Relaxed surfaces of GaN6Sc6 (P4/nmm)

Miller indices refer to the conventional cell with roughly a = 3.2 Å, c = 29.6 Å. A slab's termination, or an adsorbate's site, needn't be the most stable one. Unless it was free, the lattice is the bulk crystal's, which may come from another functional.

A (001) slab (2 Ga, 12 N and 12 Sc atoms), relaxed in r2SCAN with the first 18 atoms held:
26
Lattice="3.2097 0 0 0 3.2097 0 0 0 42.5278" pbc="T T F"
N 0.802 0.802 12.654
Sc 2.407 2.407 12.749
N 2.407 2.407 14.904
Sc 0.802 0.802 14.967
N 0.802 0.802 17.151
Sc 2.407 2.407 17.188
Sc 0.802 0.802 19.414
N 2.407 2.407 19.394
N 0.802 0.802 21.635
Sc 2.407 2.407 21.641
Sc 0.802 0.802 23.87
N 2.407 2.407 23.876
N 0.802 0.802 26.117
Sc 2.407 2.407 26.097
Sc 0.802 0.802 28.323
N 2.407 2.407 28.36
Sc 2.407 2.407 30.544
N 0.802 0.802 30.607
Ga 0.802 0.802 6.734
Ga 2.407 2.407 8.44
Sc 0.802 0.802 10.526
N 2.407 2.407 10.479
Sc 0.802 0.802 32.818
N 2.407 2.407 32.826
N 0.802 0.802 35.004
Sc 2.407 2.407 34.989
